Relaxed structures from a DFT study of these cases:
- a layer of atomic F on the Cu(111) surface; 9.9 F atoms/nm²
- subsurface interstitial F under the Cu(111) surface

They can include metastable forms, forms that only their symmetry keeps from distorting, and reference structures, such as a clean host or a free molecule. Many lattices were held, and may come from another functional. Learned potentials proposed many of the starting structures, and made any amorphous part.

A slab (54 Cu and 5 F atoms), relaxed in rev-vdW-DF2 with the first 18 atoms held:
59
Lattice="7.6515 0 0 -3.8258 6.6264 0 0 0 23.9" pbc="T T F"
Cu 0 0 5.5
Cu 2.55 0 5.5
Cu 5.101 0 5.5
Cu -1.275 2.209 5.5
Cu 1.275 2.209 5.5
Cu 3.826 2.209 5.5
Cu -2.55 4.418 5.5
Cu 0 4.418 5.5
Cu 2.55 4.418 5.5
Cu 0 1.472 7.583
Cu 2.551 1.472 7.583
Cu 5.101 1.472 7.583
Cu -1.275 3.681 7.583
Cu 1.275 3.681 7.583
Cu 3.826 3.681 7.583
Cu -2.551 5.89 7.583
Cu 0 5.89 7.583
Cu 2.55 5.89 7.583
Cu 1.276 0.733 9.674
Cu 3.824 0.737 9.668
Cu 6.379 0.737 9.669
Cu -0.001 2.946 9.671
Cu 2.553 2.946 9.674
Cu 5.101 2.942 9.669
Cu -1.272 5.154 9.669
Cu 1.276 5.151 9.669
Cu 3.823 5.155 9.675
Cu 1.281 6.622 11.746
Cu 7.648 0.001 11.79
Cu -1.269 2.205 11.764
Cu 1.277 2.208 11.76
Cu 3.828 2.208 11.771
Cu 0.007 4.414 11.765
Cu 2.548 4.419 11.791
Cu 5.1 4.418 11.751
Cu -1.273 6.625 11.771
Cu 2.543 1.477 13.848
Cu 5.121 1.452 13.837
Cu -1.27 3.678 13.83
Cu 0.027 5.882 13.837
Cu 0.006 1.488 13.894
Cu 1.263 3.666 13.895
Cu 3.825 3.688 13.86
Cu -2.556 5.885 13.859
Cu 2.544 5.892 13.899
Cu 3.88 0.705 15.842
Cu 5.06 2.97 15.837
Cu -1.317 5.176 15.838
Cu 1.317 0.77 15.913
Cu 2.541 2.892 15.914
Cu 6.346 0.714 15.959
Cu 0.003 2.943 15.986
Cu 3.885 5.121 15.956
Cu 1.28 5.191 15.959
F 0.114 0.035 17.325
F 6.127 2.25 17.316
F 2.578 4.305 17.325
F -0.16 4.61 17.316
F 2.819 1.322 17.358

A slab (54 Cu and 5 F atoms), relaxed in rev-vdW-DF2 with the first 18 atoms held:
59
Lattice="7.6515 0 0 -3.8258 6.6264 0 0 0 23.9" pbc="T T F"
Cu 0 0 5.5
Cu 2.55 0 5.5
Cu 5.101 0 5.5
Cu -1.275 2.209 5.5
Cu 1.275 2.209 5.5
Cu 3.826 2.209 5.5
Cu -2.55 4.418 5.5
Cu 0 4.418 5.5
Cu 2.55 4.418 5.5
Cu 0 1.472 7.583
Cu 2.551 1.472 7.583
Cu 5.101 1.472 7.583
Cu -1.275 3.681 7.583
Cu 1.275 3.681 7.583
Cu 3.826 3.681 7.583
Cu -2.551 5.89 7.583
Cu 0 5.89 7.583
Cu 2.55 5.89 7.583
Cu 1.279 0.739 9.675
Cu 3.825 0.733 9.675
Cu 6.373 0.738 9.669
Cu 0 2.943 9.669
Cu 2.548 2.946 9.67
Cu 5.103 2.947 9.669
Cu -1.278 5.157 9.675
Cu 1.276 5.156 9.67
Cu 3.826 5.152 9.67
Cu 0.002 0 11.751
Cu 2.551 0.002 11.797
Cu -1.276 2.211 11.763
Cu 1.28 2.212 11.778
Cu 3.823 2.208 11.751
Cu 0 4.422 11.751
Cu 2.55 4.418 11.76
Cu 5.098 4.422 11.778
Cu 1.273 6.623 11.778
Cu 0.011 1.463 13.835
Cu 5.086 1.472 13.835
Cu -1.269 3.698 13.836
Cu 2.559 1.484 13.892
Cu 1.281 3.706 13.857
Cu 3.805 3.675 13.858
Cu -2.56 5.893 13.891
Cu 0.005 5.881 13.891
Cu 2.568 5.876 13.855
Cu 6.439 0.759 15.831
Cu 5.09 2.881 15.833
Cu -0.051 2.988 15.833
Cu 1.225 0.72 15.943
Cu 3.837 0.791 15.944
Cu -1.234 5.12 15.945
Cu 2.551 2.911 15.958
Cu 1.244 5.173 15.953
Cu 3.857 5.173 15.954
F 2.552 0.002 17.321
F 5.289 0.31 17.328
F 0.924 2.22 17.327
F 5.267 4.106 17.329
F 2.549 4.424 17.308

A slab (54 Cu and 5 F atoms), relaxed in rev-vdW-DF2 with the first 18 atoms held:
59
Lattice="7.6515 0 0 -3.8258 6.6264 0 0 0 23.9" pbc="T T F"
Cu 0 0 5.5
Cu 2.55 0 5.5
Cu 5.101 0 5.5
Cu -1.275 2.209 5.5
Cu 1.275 2.209 5.5
Cu 3.826 2.209 5.5
Cu -2.55 4.418 5.5
Cu 0 4.418 5.5
Cu 2.55 4.418 5.5
Cu 0 1.472 7.583
Cu 2.551 1.472 7.583
Cu 5.101 1.472 7.583
Cu -1.275 3.681 7.583
Cu 1.275 3.681 7.583
Cu 3.826 3.681 7.583
Cu -2.551 5.89 7.583
Cu 0 5.89 7.583
Cu 2.55 5.89 7.583
Cu 1.275 0.736 9.668
Cu 3.826 0.736 9.667
Cu 6.376 0.736 9.673
Cu -0.002 2.946 9.674
Cu 2.55 2.945 9.668
Cu 5.102 2.945 9.674
Cu -1.275 5.152 9.674
Cu 1.275 5.153 9.672
Cu 3.825 5.153 9.673
Cu -1.276 2.21 11.777
Cu 1.274 2.209 11.756
Cu 3.827 2.209 11.756
Cu -2.549 4.415 11.776
Cu -0.002 4.416 11.777
Cu 2.55 4.416 11.773
Cu -1.275 6.624 11.756
Cu 1.274 6.625 11.773
Cu 3.825 6.625 11.773
Cu 2.551 1.471 13.817
Cu 0.001 1.484 13.867
Cu 5.099 1.484 13.867
Cu -1.276 3.679 13.89
Cu 1.263 3.671 13.867
Cu 3.836 3.671 13.866
Cu -2.539 5.883 13.866
Cu -0.013 5.883 13.867
Cu 2.55 5.888 13.852
Cu 1.273 0.732 15.873
Cu 3.828 0.733 15.874
Cu 6.377 0.707 15.89
Cu 2.55 2.945 15.873
Cu 1.298 5.164 15.889
Cu 3.804 5.163 15.889
Cu 0.05 2.913 15.975
Cu 5.05 2.914 15.973
Cu -1.274 5.21 15.973
F 2.549 1.469 17.329
F 6.372 2.099 17.332
F 0.094 4.467 17.333
F 5.012 4.47 17.331
F 2.552 5.887 17.367

A slab (54 Cu and 5 F atoms), relaxed in rev-vdW-DF2 with the first 18 atoms held:
59
Lattice="7.6515 0 0 -3.8258 6.6264 0 0 0 23.9" pbc="T T F"
Cu 0 0 5.5
Cu 2.55 0 5.5
Cu 5.101 0 5.5
Cu -1.275 2.209 5.5
Cu 1.275 2.209 5.5
Cu 3.826 2.209 5.5
Cu -2.55 4.418 5.5
Cu 0 4.418 5.5
Cu 2.55 4.418 5.5
Cu 0 1.472 7.583
Cu 2.551 1.472 7.583
Cu 5.101 1.472 7.583
Cu -1.275 3.681 7.583
Cu 1.275 3.681 7.583
Cu 3.826 3.681 7.583
Cu -2.551 5.89 7.583
Cu 0 5.89 7.583
Cu 2.55 5.89 7.583
Cu 1.274 0.737 9.666
Cu 3.827 0.739 9.664
Cu 6.377 0.735 9.669
Cu 0.002 2.945 9.671
Cu 2.551 2.945 9.664
Cu 5.1 2.944 9.666
Cu -1.275 5.151 9.661
Cu 1.277 5.151 9.663
Cu 3.824 5.153 9.661
Cu -2.552 4.419 11.745
Cu -1.274 6.625 11.739
Cu 1.276 6.622 11.75
Cu -1.274 2.205 11.756
Cu 1.28 2.207 11.769
Cu 3.824 2.206 11.765
Cu 0.004 4.418 11.756
Cu 2.55 4.416 11.762
Cu 3.826 6.624 11.767
Cu 5.108 1.453 13.85
Cu -1.273 3.674 13.821
Cu 3.831 3.679 13.834
Cu -2.538 5.895 13.834
Cu 0.004 5.898 13.844
Cu 2.555 1.448 13.853
Cu -0.001 1.473 13.871
Cu 1.266 3.682 13.857
Cu 2.541 5.894 13.852
Cu -1.327 5.166 15.84
Cu 1.302 0.744 15.924
Cu 3.799 0.739 15.918
Cu 6.429 0.716 15.938
Cu 0.036 2.918 15.931
Cu 2.556 2.978 15.864
Cu 5.052 2.971 15.855
Cu 1.323 5.107 15.917
Cu 3.827 5.09 15.861
F 6.213 2.291 17.273
F -0.159 4.484 17.263
F 1.249 6.598 17.274
F 2.576 1.699 17.365
F -3.487 6.31 17.356

A slab (54 Cu and 5 F atoms), relaxed in rev-vdW-DF2 with the first 18 atoms held:
59
Lattice="7.6515 0 0 -3.8258 6.6264 0 0 0 23.9" pbc="T T F"
Cu 0 0 5.5
Cu 2.55 0 5.5
Cu 5.101 0 5.5
Cu -1.275 2.209 5.5
Cu 1.275 2.209 5.5
Cu 3.826 2.209 5.5
Cu -2.55 4.418 5.5
Cu 0 4.418 5.5
Cu 2.55 4.418 5.5
Cu 0 1.472 7.583
Cu 2.551 1.472 7.583
Cu 5.101 1.472 7.583
Cu -1.275 3.681 7.583
Cu 1.275 3.681 7.583
Cu 3.826 3.681 7.583
Cu -2.551 5.89 7.583
Cu 0 5.89 7.583
Cu 2.55 5.89 7.583
Cu 1.272 0.734 9.661
Cu 3.826 0.736 9.659
Cu 6.375 0.734 9.669
Cu -0.003 2.946 9.666
Cu 2.551 2.945 9.659
Cu 5.1 2.944 9.672
Cu -1.276 5.15 9.666
Cu 1.274 5.153 9.659
Cu 3.823 5.154 9.669
Cu 1.271 2.205 11.739
Cu -1.28 6.624 11.738
Cu 3.821 2.205 11.756
Cu 6.376 2.206 11.761
Cu -0.002 4.416 11.759
Cu 2.544 4.416 11.757
Cu 5.099 4.418 11.761
Cu 1.271 6.621 11.757
Cu 3.824 6.625 11.776
Cu 2.529 1.459 13.815
Cu 5.102 1.469 13.837
Cu 1.255 3.656 13.836
Cu 3.824 3.683 13.837
Cu -0.031 5.885 13.836
Cu 2.548 5.888 13.845
Cu -0.003 1.484 13.87
Cu -1.278 3.679 13.862
Cu -2.541 5.881 13.87
Cu 3.832 0.701 15.846
Cu 2.523 2.967 15.847
Cu 1.301 5.168 15.826
Cu 6.316 0.686 15.913
Cu 1.327 0.766 15.89
Cu 5.035 2.906 15.878
Cu 3.753 5.126 15.912
Cu 0.036 2.939 15.966
Cu -1.263 5.188 15.966
F 0.109 0.062 17.274
F 2.854 1.647 17.328
F 6.328 2.171 17.274
F 5.044 4.394 17.273
F 0.241 4.559 17.348

A slab (54 Cu and 5 F atoms), relaxed in rev-vdW-DF2 with the first 18 atoms held:
59
Lattice="7.6515 0 0 -3.8258 6.6264 0 0 0 23.9" pbc="T T F"
Cu 0 0 5.5
Cu 2.55 0 5.5
Cu 5.101 0 5.5
Cu -1.275 2.209 5.5
Cu 1.275 2.209 5.5
Cu 3.826 2.209 5.5
Cu -2.55 4.418 5.5
Cu 0 4.418 5.5
Cu 2.55 4.418 5.5
Cu 0 1.472 7.583
Cu 2.551 1.472 7.583
Cu 5.101 1.472 7.583
Cu -1.275 3.681 7.583
Cu 1.275 3.681 7.583
Cu 3.826 3.681 7.583
Cu -2.551 5.89 7.583
Cu 0 5.89 7.583
Cu 2.55 5.89 7.583
Cu 1.275 0.739 9.671
Cu 3.826 0.738 9.666
Cu 6.379 0.735 9.668
Cu 0.001 2.945 9.665
Cu 2.552 2.945 9.663
Cu 5.101 2.944 9.666
Cu -1.271 5.151 9.657
Cu 1.275 5.153 9.666
Cu 3.824 5.153 9.672
Cu -1.27 2.212 11.744
Cu -2.545 4.42 11.744
Cu -1.274 6.621 11.743
Cu 1.276 6.621 11.745
Cu 7.649 0.002 11.757
Cu 1.279 2.224 11.766
Cu 3.812 2.217 11.761
Cu 0.002 4.416 11.768
Cu 2.541 4.408 11.768
Cu 0.01 1.484 13.832
Cu 5.081 1.484 13.772
Cu -1.277 3.659 13.83
Cu -2.565 5.898 13.808
Cu 0.018 5.9 13.83
Cu 2.545 5.875 13.834
Cu 2.541 1.464 13.854
Cu 1.259 3.691 13.935
Cu 3.829 3.692 13.86
F 5.916 0.989 15.792
Cu -1.259 5.143 15.788
Cu 3.751 0.643 15.922
Cu 1.303 0.749 15.865
Cu 2.535 2.953 15.921
Cu 5.146 3.052 15.93
Cu 3.829 5.122 15.869
Cu 0.026 2.957 15.993
Cu 1.274 5.123 15.997
F 3.894 2.163 17.326
F -3.437 6.405 17.357
F -0.622 2.523 17.823
F 1.37 5.856 17.839
Cu 6.223 0.815 17.982

A slab (54 Cu and 5 F atoms), relaxed in rev-vdW-DF2 with the first 18 atoms held:
59
Lattice="7.6515 0 0 -3.8258 6.6264 0 0 0 23.9" pbc="T T F"
Cu 0 0 5.5
Cu 2.55 0 5.5
Cu 5.101 0 5.5
Cu -1.275 2.209 5.5
Cu 1.275 2.209 5.5
Cu 3.826 2.209 5.5
Cu -2.55 4.418 5.5
Cu 0 4.418 5.5
Cu 2.55 4.418 5.5
Cu 0 1.472 7.583
Cu 2.551 1.472 7.583
Cu 5.101 1.472 7.583
Cu -1.275 3.681 7.583
Cu 1.275 3.681 7.583
Cu 3.826 3.681 7.583
Cu -2.551 5.89 7.583
Cu 0 5.89 7.583
Cu 2.55 5.89 7.583
Cu 1.286 0.745 9.644
Cu 3.819 0.745 9.674
Cu 6.361 0.747 9.658
Cu -0.002 2.947 9.675
Cu 2.555 2.936 9.662
Cu 5.102 2.945 9.684
Cu 3.825 5.14 9.653
Cu -1.273 5.155 9.668
Cu 1.278 5.157 9.665
Cu 0.026 0.026 11.62
Cu 5.082 0.011 11.74
Cu 0.01 4.432 11.745
Cu 2.551 4.386 11.727
Cu 2.528 0.009 11.768
Cu -1.262 2.212 11.793
Cu 1.279 2.191 11.763
Cu 3.844 2.217 11.815
Cu -2.538 4.428 11.766
F 3.174 6.103 13.555
Cu 1.278 3.643 13.778
Cu -0.044 5.926 13.789
Cu 2.578 1.499 13.905
Cu 5.161 1.459 13.919
Cu -1.254 3.709 13.85
Cu 3.861 3.696 13.889
Cu 0.033 1.54 13.992
Cu -2.441 5.884 14.06
Cu 1.923 5.581 15.082
Cu 4.026 0.703 15.929
Cu 0.157 3.14 15.901
Cu 5.134 3.083 15.897
Cu 1.447 0.912 16.013
Cu 2.594 3.247 15.952
Cu -1.157 5.246 16.016
Cu 6.431 0.902 16.331
Cu 3.967 5.198 16.383
Cu 1.296 5.058 17.214
F 2.95 1.747 17.307
F -1.196 2.676 17.404
F 0.301 0.179 17.558
F -0.451 5.451 17.878

A slab (54 Cu and 5 F atoms), relaxed in rev-vdW-DF2 with the first 18 atoms held:
59
Lattice="7.6515 0 0 -3.8258 6.6264 0 0 0 23.9" pbc="T T F"
Cu 0 0 5.5
Cu 2.55 0 5.5
Cu 5.101 0 5.5
Cu -1.275 2.209 5.5
Cu 1.275 2.209 5.5
Cu 3.826 2.209 5.5
Cu -2.55 4.418 5.5
Cu 0 4.418 5.5
Cu 2.55 4.418 5.5
Cu 0 1.472 7.583
Cu 2.551 1.472 7.583
Cu 5.101 1.472 7.583
Cu -1.275 3.681 7.583
Cu 1.275 3.681 7.583
Cu 3.826 3.681 7.583
Cu -2.551 5.89 7.583
Cu 0 5.89 7.583
Cu 2.55 5.89 7.583
Cu 1.27 0.735 9.663
Cu 3.827 0.741 9.663
Cu 6.375 0.732 9.669
Cu 0 2.948 9.655
Cu 5.092 2.946 9.667
Cu 2.545 2.954 9.665
Cu 1.276 5.147 9.665
Cu -1.277 5.152 9.662
Cu 3.821 5.154 9.673
Cu 2.554 0.003 11.725
Cu -1.268 2.216 11.705
Cu 1.26 2.214 11.743
Cu 3.806 2.221 11.746
Cu 0 4.4 11.747
Cu 1.271 6.618 11.73
Cu 7.649 0 11.769
Cu 2.554 4.425 11.81
Cu 5.097 4.414 11.757
Cu 2.512 1.488 13.775
F 5.476 1.718 13.76
Cu -2.538 5.884 13.833
Cu -0.001 5.852 13.753
Cu 0.023 1.454 13.897
Cu -1.26 3.736 13.887
Cu 1.283 3.657 13.881
Cu 3.828 3.682 13.903
Cu 2.542 5.948 13.887
Cu 4.035 0.818 15.551
Cu 1.424 0.777 15.845
Cu 0.105 2.982 15.938
Cu 3.867 5.144 15.902
Cu -1.161 5.218 15.904
Cu 1.319 5.169 15.852
Cu 2.626 2.943 15.976
Cu 5.113 3.082 16.02
Cu 6.388 0.609 16.233
F -1.234 2.308 17.344
F -3.435 6.514 17.404
Cu 3.052 0.764 17.848
F -0.549 5.556 17.845
F 2.798 2.579 17.993

A slab (54 Cu and 5 F atoms), relaxed in rev-vdW-DF2 with the first 18 atoms held:
59
Lattice="7.6515 0 0 -3.8258 6.6264 0 0 0 23.9" pbc="T T F"
Cu 0 0 5.5
Cu 2.55 0 5.5
Cu 5.101 0 5.5
Cu -1.275 2.209 5.5
Cu 1.275 2.209 5.5
Cu 3.826 2.209 5.5
Cu -2.55 4.418 5.5
Cu 0 4.418 5.5
Cu 2.55 4.418 5.5
Cu 0 1.472 7.583
Cu 2.551 1.472 7.583
Cu 5.101 1.472 7.583
Cu -1.275 3.681 7.583
Cu 1.275 3.681 7.583
Cu 3.826 3.681 7.583
Cu -2.551 5.89 7.583
Cu 0 5.89 7.583
Cu 2.55 5.89 7.583
Cu 2.55 2.932 9.64
Cu 1.285 0.74 9.67
Cu 3.816 0.74 9.669
Cu 6.377 0.736 9.668
Cu -0.001 2.949 9.678
Cu 5.1 2.945 9.677
Cu -1.273 5.152 9.683
Cu 1.26 5.161 9.65
Cu 3.839 5.162 9.653
Cu 2.545 4.371 11.608
Cu 0.033 0.025 11.736
Cu 5.077 0.017 11.723
Cu 1.292 2.222 11.778
Cu 3.803 2.225 11.782
Cu 6.381 2.199 11.756
Cu 0.008 4.411 11.788
Cu 5.102 4.409 11.776
Cu -1.274 6.612 11.8
F 2.627 5.298 13.475
Cu 0.057 1.506 13.819
Cu 5.051 1.506 13.777
Cu -1.264 3.668 13.848
Cu 2.541 1.423 13.923
Cu -2.537 5.877 13.925
Cu 0.023 5.882 13.894
Cu 1.242 3.646 14.024
Cu 3.888 3.629 14.029
Cu 2.506 6.595 15.042
Cu -1.308 5.03 15.901
Cu 1.194 0.592 16.002
Cu 4.004 0.571 15.973
Cu 0 2.781 15.968
Cu 2.554 2.827 16.007
Cu 5.148 2.77 15.954
Cu 3.852 4.907 16.257
Cu 1.297 4.93 16.357
Cu 6.184 0.416 17.298
F 2.723 1.344 17.359
F -1.266 2.399 17.576
F -0.268 5.084 17.567
F -3.482 6.278 17.759

A slab (54 Cu and 5 F atoms), relaxed in rev-vdW-DF2 with the first 18 atoms held:
59
Lattice="7.6515 0 0 -3.8258 6.6264 0 0 0 23.9" pbc="T T F"
Cu 0 0 5.5
Cu 2.55 0 5.5
Cu 5.101 0 5.5
Cu -1.275 2.209 5.5
Cu 1.275 2.209 5.5
Cu 3.826 2.209 5.5
Cu -2.55 4.418 5.5
Cu 0 4.418 5.5
Cu 2.55 4.418 5.5
Cu 0 1.472 7.583
Cu 2.551 1.472 7.583
Cu 5.101 1.472 7.583
Cu -1.275 3.681 7.583
Cu 1.275 3.681 7.583
Cu 3.826 3.681 7.583
Cu -2.551 5.89 7.583
Cu 0 5.89 7.583
Cu 2.55 5.89 7.583
Cu 1.295 0.749 9.646
Cu 6.357 0.748 9.647
Cu 3.822 5.134 9.639
Cu 3.825 0.739 9.683
Cu -0.002 2.947 9.671
Cu 2.561 2.95 9.676
Cu 5.088 2.947 9.673
Cu -1.273 5.153 9.677
Cu 1.277 5.152 9.676
Cu 3.828 6.589 11.578
Cu 1.294 2.225 11.739
Cu 6.351 2.226 11.732
Cu 3.818 2.195 11.825
Cu 0.002 4.407 11.765
Cu 2.567 4.431 11.804
Cu 5.082 4.428 11.775
Cu -1.282 6.618 11.775
Cu 1.275 6.614 11.772
F -0.045 0.719 13.513
Cu -1.311 3.679 13.798
Cu 1.308 3.684 13.819
Cu -0.007 5.875 13.849
Cu 2.511 1.436 13.908
Cu 5.112 1.442 13.897
Cu 3.831 3.637 13.946
Cu -2.474 5.81 14.016
Cu 2.454 5.815 14.056
Cu 0.009 2.062 15
Cu 3.853 0.618 15.882
Cu 5.192 2.826 15.93
Cu -1.248 4.999 15.941
Cu 2.409 2.85 15.958
Cu 1.251 5.007 15.986
Cu 3.828 4.952 16.026
Cu 1.382 0.563 16.328
Cu 6.259 0.539 16.404
Cu 0.124 3.001 17.09
F 2.975 1.537 17.47
F 3.901 6.253 17.594
F 6.042 2.171 17.723
F -0.055 4.92 17.673

A slab (54 Cu and 5 F atoms), relaxed in rev-vdW-DF2 with the first 18 atoms held:
59
Lattice="7.6515 0 0 -3.8258 6.6264 0 0 0 23.9" pbc="T T F"
Cu 0 0 5.5
Cu 2.55 0 5.5
Cu 5.101 0 5.5
Cu -1.275 2.209 5.5
Cu 1.275 2.209 5.5
Cu 3.826 2.209 5.5
Cu -2.55 4.418 5.5
Cu 0 4.418 5.5
Cu 2.55 4.418 5.5
Cu 0 1.472 7.583
Cu 2.551 1.472 7.583
Cu 5.101 1.472 7.583
Cu -1.275 3.681 7.583
Cu 1.275 3.681 7.583
Cu 3.826 3.681 7.583
Cu -2.551 5.89 7.583
Cu 0 5.89 7.583
Cu 2.55 5.89 7.583
Cu 1.272 0.735 9.664
Cu 3.83 0.737 9.668
Cu 6.375 0.734 9.665
Cu -0.007 2.949 9.67
Cu 5.103 2.942 9.657
Cu 2.549 2.951 9.67
Cu -1.271 5.147 9.662
Cu 1.278 5.155 9.672
Cu 3.818 5.156 9.659
Cu 1.245 2.224 11.716
Cu 3.853 2.231 11.722
Cu 5.096 4.409 11.737
Cu -1.274 6.588 11.707
Cu 5.105 0.001 11.763
Cu 6.359 2.201 11.767
Cu 0.01 4.425 11.781
Cu 2.552 4.418 11.779
Cu 3.824 6.623 11.753
F 2.612 1.455 13.462
Cu -0.05 1.498 13.812
Cu -2.55 5.838 13.796
Cu 5.069 1.468 13.898
Cu -1.263 3.675 13.864
Cu 1.257 3.671 13.864
Cu 3.866 3.709 13.869
Cu 0.017 5.904 13.875
Cu 2.558 5.892 13.868
Cu 1.369 0.777 15.652
Cu 2.616 2.94 15.828
Cu 6.445 0.683 15.895
Cu 5.084 2.964 15.929
Cu -1.269 5.189 15.86
Cu 1.374 5.162 15.908
Cu 3.897 0.73 16.039
Cu 0.134 2.884 15.977
Cu 3.887 5.156 15.965
F 6.305 2.121 17.317
F 0.068 4.533 17.325
Cu -2.011 6.525 17.93
F 3.338 0.915 17.988
F 4.112 5.515 17.98

A slab (54 Cu and 5 F atoms), relaxed in rev-vdW-DF2 with the first 18 atoms held:
59
Lattice="7.6515 0 0 -3.8258 6.6264 0 0 0 23.9" pbc="T T F"
Cu 0 0 5.5
Cu 2.55 0 5.5
Cu 5.101 0 5.5
Cu -1.275 2.209 5.5
Cu 1.275 2.209 5.5
Cu 3.826 2.209 5.5
Cu -2.55 4.418 5.5
Cu 0 4.418 5.5
Cu 2.55 4.418 5.5
Cu 0 1.472 7.583
Cu 2.551 1.472 7.583
Cu 5.101 1.472 7.583
Cu -1.275 3.681 7.583
Cu 1.275 3.681 7.583
Cu 3.826 3.681 7.583
Cu -2.551 5.89 7.583
Cu 0 5.89 7.583
Cu 2.55 5.89 7.583
Cu 1.273 0.74 9.672
Cu 3.824 0.742 9.654
Cu 6.377 0.739 9.661
Cu -0.002 2.95 9.671
Cu 2.55 2.947 9.674
Cu 5.101 2.945 9.668
Cu -1.274 5.151 9.664
Cu 1.275 5.151 9.665
Cu 3.824 5.155 9.656
Cu 2.554 0.007 11.737
Cu 5.1 0.007 11.738
Cu 1.274 2.218 11.764
Cu 3.824 2.208 11.774
Cu 6.374 2.207 11.751
Cu 0 4.421 11.758
Cu 2.558 4.426 11.764
Cu 5.092 4.418 11.753
Cu 3.816 6.622 11.755
Cu -0.001 1.475 13.838
Cu 2.527 1.475 13.844
Cu -1.269 3.657 13.815
Cu 1.274 3.699 13.848
Cu -2.563 5.909 13.815
Cu 0.011 5.904 13.808
Cu 5.118 1.481 13.858
Cu 3.817 3.676 13.885
Cu 2.535 5.901 13.867
Cu -1.29 5.156 15.757
Cu 1.317 0.67 15.947
Cu 3.85 0.711 15.859
Cu 6.341 0.806 15.922
Cu 5.099 2.974 15.904
Cu 3.821 5.107 15.896
Cu 1.26 5.179 15.889
Cu 2.507 3.002 15.954
F 0.504 2.497 16.44
F 3.671 6.529 17.315
F 2.855 1.509 17.358
F 5.567 2.93 17.835
Cu -0.572 3.969 17.788
F 0.938 5.014 17.844

A slab (54 Cu and 5 F atoms), relaxed in rev-vdW-DF2 with the first 18 atoms held:
59
Lattice="7.6515 0 0 -3.8258 6.6264 0 0 0 23.9" pbc="T T F"
Cu 0 0 5.5
Cu 2.55 0 5.5
Cu 5.101 0 5.5
Cu -1.275 2.209 5.5
Cu 1.275 2.209 5.5
Cu 3.826 2.209 5.5
Cu -2.55 4.418 5.5
Cu 0 4.418 5.5
Cu 2.55 4.418 5.5
Cu 0 1.472 7.583
Cu 2.551 1.472 7.583
Cu 5.101 1.472 7.583
Cu -1.275 3.681 7.583
Cu 1.275 3.681 7.583
Cu 3.826 3.681 7.583
Cu -2.551 5.89 7.583
Cu 0 5.89 7.583
Cu 2.55 5.89 7.583
Cu 1.276 0.738 9.666
Cu 3.827 0.742 9.655
Cu 6.378 0.738 9.666
Cu 2.552 2.948 9.664
Cu 5.102 2.948 9.664
Cu 0.001 2.95 9.666
Cu -1.275 5.153 9.671
Cu 1.277 5.153 9.672
Cu 3.827 5.157 9.663
Cu 2.558 0.007 11.742
Cu 5.099 0.007 11.742
Cu -1.278 2.218 11.744
Cu 1.283 2.218 11.744
Cu 3.828 2.215 11.766
Cu 0.002 4.417 11.757
Cu 2.566 4.417 11.767
Cu 5.089 4.418 11.767
Cu 3.829 6.617 11.761
Cu 0.004 1.458 13.772
Cu 2.534 1.489 13.827
Cu 5.122 1.488 13.827
Cu -1.287 3.692 13.833
Cu 1.294 3.693 13.833
Cu 0.003 5.88 13.808
Cu 3.83 3.667 13.934
Cu -2.535 5.893 13.856
Cu 2.543 5.893 13.857
Cu 3.829 0.765 15.786
F -0.004 2.443 15.789
Cu 1.394 0.734 15.921
Cu 6.267 0.732 15.923
Cu 3.831 5.148 15.918
Cu -1.299 5.182 15.868
Cu 1.306 5.184 15.868
Cu 2.581 2.972 15.992
Cu 5.078 2.972 15.995
F 0.01 0.095 17.323
F 0.002 4.884 17.359
F 1.888 2.662 17.826
F 5.77 2.655 17.83
Cu 0.003 2.786 17.979
